Relaxed surfaces of Zr5N2 (C2/c)

Miller indices refer to the conventional cell with roughly a = 14.5 Å, b = 5.6 Å, c = 6.3 Å, beta = 104.3°. A slab's termination, or an adsorbate's site, needn't be the most stable one. Unless it was free, the lattice is the bulk crystal's, which may come from another functional.

A (22-1) slab (20 N and 50 Zr atoms), relaxed in r2SCAN:
70
Lattice="7.7598 0 0 -2.9521 12.7804 0 0 0 27.1765" pbc="T T F"
N 3.952 0.08 8.541
N 3.138 10.298 8.544
Zr 1.022 10.688 8.461
Zr 1.753 0.416 8.61
Zr -0.496 2.889 8.592
Zr 5.107 5.341 8.561
Zr 2.971 8.093 8.596
N -0.546 9.388 8.732
Zr 2.089 4.917 8.95
Zr -0.141 7.407 8.905
Zr 4.247 2.284 8.958
Zr 5.332 10.189 8.97
Zr 3.315 12.624 9.009
N 0.078 1.201 9.859
N 5.728 3.696 9.916
Zr 1.624 2.541 10.861
Zr -0.451 5.043 10.873
Zr 0.875 12.592 10.909
Zr 5.088 7.541 10.956
Zr 2.945 10.097 10.975
N 1.841 4.803 11.127
N -0.344 7.311 11.06
Zr 4.1 4.509 11.296
Zr -0.097 9.562 11.27
Zr 6.32 2.053 11.365
Zr 1.949 7.055 11.407
Zr -2.3 12.347 11.365
N 3.51 8.407 12.378
N 1.374 10.942 12.365
Zr -0.541 7.064 13.321
Zr 5.063 9.786 13.261
Zr 2.975 12.3 13.302
Zr 3.754 2.071 13.449
Zr 1.544 4.533 13.375
N 6.031 1.781 13.587
N -2.527 12.036 13.59
Zr -0.25 11.745 13.727
Zr 1.96 9.284 13.801
Zr 0.529 1.517 13.875
Zr 6.202 4.03 13.915
Zr 4.045 6.752 13.856
N 2.13 2.875 14.811
N -0.005 5.409 14.799
Zr 5.804 1.47 15.812
Zr 1.555 6.762 15.769
Zr 4.944 11.764 15.812
Zr 3.602 4.255 15.906
Zr -0.595 9.307 15.881
N 1.664 9.013 16.049
N 3.849 6.505 16.116
Zr 0.56 3.72 16.202
Zr 6.177 6.276 16.22
Zr 2.629 1.225 16.268
Zr 3.955 8.774 16.304
Zr 1.88 11.276 16.315
N -2.223 10.121 17.261
N 3.426 12.616 17.318
Zr 0.19 1.192 18.168
Zr 5.933 3.628 18.207
Zr 1.416 8.9 18.227
Zr -0.743 11.532 18.218
Zr 3.646 6.409 18.271
N 4.051 4.429 18.444
Zr 4.704 0.62 18.567
N 2.505 0.957 18.635
N 0.367 3.519 18.633
Zr 0.533 5.724 18.581
Zr -1.602 8.475 18.615
Zr 4.001 10.928 18.584
Zr 2.483 3.129 18.715

A (22-1) slab (20 N and 50 Zr atoms), relaxed in r2SCAN with the first 28 atoms held:
70
Lattice="7.7598 0 0 -2.9521 12.7804 0 0 0 26.391" pbc="T T F"
Zr 1.101 6.533 10.853
Zr -0.95 9.019 10.864
Zr 5.315 1.203 10.979
Zr 3.249 3.676 10.952
Zr 4.61 11.521 10.98
N 1.303 8.743 11.216
N -0.867 11.252 11.186
Zr 0.139 3.539 11.45
Zr 5.833 6.012 11.423
Zr 3.586 8.475 11.422
Zr 2.287 0.682 11.549
Zr 1.386 10.977 11.538
N 2.979 12.336 12.395
N 3.797 2.095 12.455
Zr 7.442 0.968 13.3
Zr 5.391 3.454 13.311
Zr 3.191 5.956 13.427
Zr 0.944 8.418 13.426
Zr -1.122 10.891 13.4
N 5.473 5.687 13.633
N -0.116 3.178 13.664
Zr 4.414 0.447 13.871
Zr 2.167 2.91 13.869
Zr 3.528 10.755 13.897
Zr -0.033 5.412 13.986
Zr 5.676 7.898 13.996
N 1.56 6.771 14.842
N -0.574 9.31 14.902
N 1.874 0.613 8.27
N 1.123 10.801 8.335
Zr 3.481 1.868 8.474
Zr 2.664 12.077 8.528
N 5.633 1.5 8.591
N 3.434 4.013 8.606
Zr -1.04 6.799 8.629
Zr 1.215 4.355 8.67
Zr 4.611 9.233 8.654
Zr -0.748 11.478 8.936
Zr 1.482 8.886 8.98
Zr 0.125 1.38 9.052
Zr 5.754 3.786 9.109
Zr 3.722 6.192 9.058
N -0.434 5.147 9.936
N 5.204 7.642 10
Zr 3.054 8.174 15.835
Zr 1.004 10.663 15.804
Zr 1.796 0.424 15.92
Zr -0.438 2.876 15.874
Zr 5.238 5.34 15.855
N 4.061 0.124 16.104
N 3.263 10.405 16.128
Zr 2.098 5.174 16.329
Zr 0.009 7.633 16.278
Zr -2.186 10.118 16.332
Zr 4.274 2.376 16.423
Zr 3.399 12.644 16.392
N 0.181 1.239 17.325
N 5.816 3.74 17.375
Zr -0.372 5.124 18.19
Zr 5.331 7.52 18.168
Zr 1.665 2.682 18.258
Zr 3.035 10.179 18.282
Zr 0.887 12.747 18.276
Zr 6.416 2.077 18.649
N -0.195 7.387 18.633
Zr 4.167 4.612 18.654
N 1.94 4.921 18.656
Zr -0.007 9.602 18.695
Zr -2.17 12.363 18.664
Zr 1.93 7.059 18.779

A (11-2) slab (16 N and 40 Zr atoms), relaxed in r2SCAN:
56
Lattice="7.7598 0 0 -2.4025 11.5111 0 0 0 25.4349" pbc="T T F"
Zr 5.242 11.197 7.669
Zr 2.147 7.705 7.879
N 5.848 1.095 8.019
N -0.421 10.885 7.99
Zr -0.27 2.589 8.228
Zr 1.915 10.975 8.241
Zr 4.457 2.672 8.702
Zr -0.375 5.969 8.78
Zr -0.402 9.047 9.086
N 5.813 7.46 9.199
Zr 4.316 5.901 9.374
N 1.841 9.122 9.471
Zr 1.889 0.733 9.688
Zr 4.175 9.001 9.665
Zr 6.412 0.764 10.321
Zr 1.795 4.121 10.252
N 4.066 3.95 10.448
N 0.148 5.585 10.836
Zr 1.694 7.245 10.754
Zr 6.35 3.919 10.886
Zr 1.537 10.342 11.369
Zr -1.408 7.161 11.455
Zr 3.961 2.075 11.727
N 2.386 0.448 11.905
Zr -1.535 10.304 12.027
N 6.218 2.03 12.156
Zr 0.732 1.931 12.422
Zr 3.854 5.177 12.416
Zr 0.634 5.277 13.019
Zr 3.756 8.522 13.013
N -1.73 8.424 13.279
Zr 6.022 0.149 13.408
N 2.102 10.005 13.53
Zr 0.526 8.378 13.708
Zr 5.896 3.293 13.98
Zr 2.951 0.112 14.066
Zr 5.897 6.534 14.549
N 4.34 4.868 14.599
Zr 2.794 3.209 14.681
N 0.422 6.504 14.987
Zr -1.924 9.689 15.114
Zr 2.693 6.332 15.183
Zr 2.598 9.72 15.747
Zr 0.313 1.453 15.77
N 2.647 1.331 15.964
Zr 0.172 4.553 16.06
N 6.434 2.994 16.236
Zr 4.89 1.407 16.349
Zr 4.863 4.484 16.655
Zr 0.03 7.781 16.733
Zr 4.758 7.865 17.206
Zr 0.17 10.989 17.194
N -1.361 9.359 17.416
N 2.506 11.08 17.445
Zr 2.341 2.749 17.556
Zr 4.603 10.768 17.766

A (112) slab (20 N and 50 Zr atoms), relaxed in r2SCAN with the first 28 atoms held:
70
Lattice="7.7598 0 0 -2.5186 12.4444 0 0 0 26.6128" pbc="T T F"
Zr 1.375 0.805 10.973
Zr 5.114 5.76 11.04
Zr 0.946 10.613 11.072
Zr 7.008 3.131 11.164
N -0.392 5.363 11.247
Zr -0.137 7.605 11.295
Zr 2.973 8.119 11.251
N 3.228 10.362 11.298
Zr 6.107 0.15 11.381
Zr 1.89 5.112 11.473
Zr 5.481 9.965 11.505
Zr 3.98 2.475 11.573
N -0.136 1.439 12.527
N 3.521 6.354 12.532
Zr -0.594 5.318 13.486
Zr 1.495 2.682 13.585
Zr 3.145 10.272 13.554
Zr 5.039 7.644 13.678
Zr 3.523 0.188 13.764
N 3.778 2.43 13.812
N 5.399 9.875 13.76
Zr -2.106 12.118 13.808
Zr 4.138 4.662 13.894
Zr 6.031 2.033 14.019
Zr -0.079 9.624 13.987
Zr 2.011 6.988 14.086
N 5.655 5.951 15.04
N 1.552 10.867 15.045
N 5.036 9.93 8.046
N 1.519 4.924 8.37
N 1.572 0.781 8.544
N 5.229 5.848 8.613
Zr 3.059 6.168 8.637
Zr -1.101 11.034 8.623
Zr 7.097 1.149 8.683
Zr 0.89 8.625 8.684
Zr 4.995 3.613 8.786
Zr 1.835 2.963 8.897
Zr 5.598 8.077 8.899
Zr 3.833 0.663 8.999
Zr -0.363 5.505 9.024
Zr 3.328 10.458 9.015
N 5.496 1.851 10.002
N -0.673 9.374 10.002
Zr 5.202 9.809 16.011
Zr 3.665 2.303 16.067
Zr -0.472 7.176 16.121
Zr 1.583 4.718 16.225
Zr 3.089 12.154 16.18
N 5.898 1.951 16.303
N 1.791 6.963 16.34
Zr 6.181 4.207 16.408
Zr 2.145 9.184 16.439
Zr 0.443 1.716 16.524
Zr 4.079 6.576 16.484
Zr 0.028 11.547 16.547
N 2.08 2.961 17.543
N 3.673 10.476 17.56
Zr 5.755 1.845 18.476
Zr 1.77 6.786 18.535
Zr 5.333 11.683 18.531
Zr 3.602 4.312 18.566
Zr -0.505 9.338 18.608
Zr 2.57 1.25 18.827
Zr 4.186 8.74 18.826
Zr 0.57 3.777 18.915
Zr 6.152 6.286 18.887
N 3.97 6.502 18.878
Zr 2.042 11.148 18.905
N -0.16 11.502 18.95

A (20-1) slab (8 N and 20 Zr atoms), relaxed in r2SCAN with the first 14 atoms held:
28
Lattice="5.5279 0 0 2.764 8.3379 0 0 0 24.3547" pbc="T T F"
N 1.356 0.834 10.133
N 1.408 4.151 10.164
Zr 2.389 2.492 11.341
Zr 5.174 7.608 11.358
Zr 2.323 5.823 11.465
Zr 5.153 0.816 11.589
Zr 5.174 4.038 11.572
N 4.12 2.474 12.797
N 6.936 7.495 12.766
Zr 3.139 0.815 13.974
Zr 5.882 5.931 13.991
Zr 3.205 4.146 14.098
Zr 5.882 2.361 14.205
Zr 3.139 7.477 14.222
N 4.12 2.464 7.914
N 4.038 5.904 7.993
Zr 3.106 0.904 8.64
Zr 3.133 4.146 8.611
Zr 3.15 7.486 8.898
Zr 5.893 2.491 9.01
Zr 5.844 5.74 8.958
N 1.409 0.765 15.41
N 4.118 5.815 15.378
Zr 5.14 7.463 16.55
Zr 2.434 2.387 16.576
Zr 5.17 4.237 16.562
Zr 2.498 5.793 16.848
Zr 5.27 0.777 16.866

A (011) slab (24 N and 60 Zr atoms), relaxed in r2SCAN:
84
Lattice="8.3386 0 0 -2.6417 14.2591 0 0 0 26.8658" pbc="T T F"
Zr 4.687 10.682 7.611
Zr 2.883 13.236 7.82
N 2.528 11.075 8.042
Zr 2.803 0.562 8.061
Zr 1.19 3.199 8.181
N -1.792 11.404 8.32
Zr 6.669 4.793 8.374
N 4.872 1.057 8.484
N 0.682 1.156 8.504
Zr 4.921 7.556 8.594
Zr 0.342 11.706 8.65
Zr 2.059 9.045 8.676
Zr 5.784 13.262 9.002
Zr 6.907 1.761 9.129
Zr 4.065 2.966 9.445
Zr 2.43 5.925 9.769
Zr -0.475 7.282 9.971
N 2.02 3.681 10.087
N 6.134 3.676 10.122
Zr 6.357 10.074 10.121
Zr 3.182 11.476 10.296
N 1.639 7.865 10.537
N 5.791 7.925 10.547
Zr 4.566 0.064 10.578
Zr 1.443 1.494 10.699
Zr -0.083 4.21 10.807
Zr 5.37 5.674 10.995
Zr 3.707 8.54 11.255
Zr 0.871 9.797 11.502
Zr -0.733 12.685 11.742
Zr 4.732 14.104 12.006
Zr 5.826 2.592 12.117
Zr 2.722 3.998 12.242
N -1.189 10.487 12.164
N 2.932 10.465 12.271
N 1.131 0.405 12.624
Zr 1.344 6.885 12.579
N 5.287 0.423 12.662
Zr 6.569 8.307 12.665
Zr 5.061 11.035 12.836
Zr 2.194 12.46 13.121
Zr 3.193 1.058 13.287
Zr 0.346 2.337 13.579
Zr 7.042 5.194 13.744
Zr 4.175 6.619 14.029
N 2.409 2.99 14.242
N 6.591 2.973 14.204
Zr 2.667 9.348 14.201
Zr -0.446 10.769 14.287
N 6.304 7.189 14.595
Zr -1.824 13.657 14.624
Zr 6.052 0.804 14.749
N 2.086 7.168 14.701
Zr 4.504 3.55 14.86
Zr 1.631 4.97 15.124
Zr 0.026 7.858 15.364
Zr 5.529 9.115 15.611
Zr 3.866 11.981 15.871
Zr 0.981 13.445 16.059
Zr 2.096 1.901 16.167
Zr 7.312 3.332 16.288
N 3.446 9.729 16.319
N -0.742 9.79 16.329
Zr 6.054 6.179 16.57
Zr 2.879 7.581 16.745
N 3.102 13.979 16.744
N -1.123 13.973 16.778
Zr 1.373 10.373 16.895
Zr -1.532 11.73 17.097
Zr 7.813 0.43 17.421
Zr 4.971 1.635 17.737
Zr 3.452 4.393 17.863
Zr 0.556 5.949 18.216
Zr -1.161 8.609 18.19
Zr 4.315 10.098 18.272
N 2.857 2.239 18.362
N 7.006 2.339 18.382
N 2.69 6.251 18.545
Zr 2.567 12.861 18.492
Zr 2.349 0.196 18.685
Zr 0.736 2.833 18.805
N 6.708 6.579 18.823
Zr 6.353 4.419 19.046
Zr 4.549 6.973 19.255
